Relaxed structures: K3BaSe2Cl

In K3BaSe2Cl, one Cl atom in 4 was replaced by S, Te or I. All runs used one cell of 28 atoms, in which the atoms and the lattice relaxed.

K3BaSe2Cl (P4/mmm), relaxed in r2SCAN (VASP):
{"group": "P4/mmm", "cell": {"a": 6.551, "c": 6.406}, "sites": [["Ba", "1b", 0, 0, 0.5], ["Cl", "1a", 0, 0, 0], ["K", "1d", 0.5, 0.5, 0.5], ["K", "2f", 0, 0.5, 0], ["Se", "2e", 0, 0.5, 0.5]]}

S substituting for Cl in K3BaSe2Cl (P4/mmm), 1 in 4, relaxed in r2SCAN (VASP):
{"group": "I4/mmm", "cell": {"a": 13.05, "c": 12.909}, "sites": [["Ba", "4d", 0, 0.5, 0.25], ["Ba", "4e", 0, 0, 0.2382], ["Cl", "2b", 0, 0, 0.5], ["Cl", "4c", 0, 0.5, 0], ["K", "8f", 0.25, 0.25, 0.25], ["K", "8i", 0, 0.241, 0], ["K", "8j", 0, 0.2477, 0.5], ["S", "2a", 0, 0, 0], ["Se", "16n", 0, 0.2519, 0.2527]]}

S substituting for Cl in K3BaSe2Cl (P4/mmm), 1 in 4, relaxed in PBEsol (GPAW):
{"group": "I4/mmm", "cell": {"a": 12.887, "c": 12.739}, "sites": [["Ba", "4d", 0, 0.5, 0.25], ["Ba", "4e", 0, 0, 0.2389], ["Cl", "2b", 0, 0, 0.5], ["Cl", "4c", 0, 0.5, 0], ["K", "8f", 0.25, 0.25, 0.25], ["K", "8i", 0, 0.2407, 0], ["K", "8j", 0, 0.2477, 0.5], ["S", "2a", 0, 0, 0], ["Se", "16n", 0, 0.2517, 0.2527]]}

Te substituting for Cl in K3BaSe2Cl (P4/mmm), 1 in 4, relaxed in r2SCAN (VASP):
{"group": "I4/mmm", "cell": {"a": 13.11, "c": 13.111}, "sites": [["Ba", "4d", 0, 0.5, 0.25], ["Ba", "4e", 0, 0, 0.2533], ["Cl", "2b", 0, 0, 0.5], ["Cl", "4c", 0, 0.5, 0], ["K", "8f", 0.25, 0.25, 0.25], ["K", "8i", 0, 0.2562, 0], ["K", "8j", 0, 0.2494, 0.5], ["Se", "16n", 0, 0.2529, 0.2562], ["Te", "2a", 0, 0, 0]]}

Te substituting for Cl in K3BaSe2Cl (P4/mmm), 1 in 4, relaxed in PBEsol (GPAW):
{"group": "I4/mmm", "cell": {"a": 12.942, "c": 12.93}, "sites": [["Ba", "4d", 0, 0.5, 0.25], ["Ba", "4e", 0, 0, 0.2537], ["Cl", "2b", 0, 0, 0.5], ["Cl", "4c", 0, 0.5, 0], ["K", "8f", 0.25, 0.25, 0.25], ["K", "8i", 0, 0.2559, 0], ["K", "8j", 0, 0.2495, 0.5], ["Se", "16n", 0, 0.2526, 0.2558], ["Te", "2a", 0, 0, 0]]}

I substituting for Cl in K3BaSe2Cl (P4/mmm), 1 in 4, relaxed in r2SCAN (VASP):
{"group": "I4/mmm", "cell": {"a": 13.163, "c": 12.98}, "sites": [["Ba", "4d", 0, 0.5, 0.25], ["Ba", "4e", 0, 0, 0.261], ["Cl", "2b", 0, 0, 0.5], ["Cl", "4c", 0, 0.5, 0], ["I", "2a", 0, 0, 0], ["K", "8f", 0.25, 0.25, 0.25], ["K", "8i", 0, 0.2618, 0], ["K", "8j", 0, 0.2514, 0.5], ["Se", "16n", 0, 0.2508, 0.2523]]}

I substituting for Cl in K3BaSe2Cl (P4/mmm), 1 in 4, relaxed in PBEsol (GPAW):
{"group": "I4/mmm", "cell": {"a": 13.006, "c": 12.8}, "sites": [["Ba", "4d", 0, 0.5, 0.25], ["Ba", "4e", 0, 0, 0.261], ["Cl", "2b", 0, 0, 0.5], ["Cl", "4c", 0, 0.5, 0], ["I", "2a", 0, 0, 0], ["K", "8f", 0.25, 0.25, 0.25], ["K", "8i", 0, 0.2615, 0], ["K", "8j", 0, 0.2515, 0.5], ["Se", "16n", 0, 0.2506, 0.252]]}
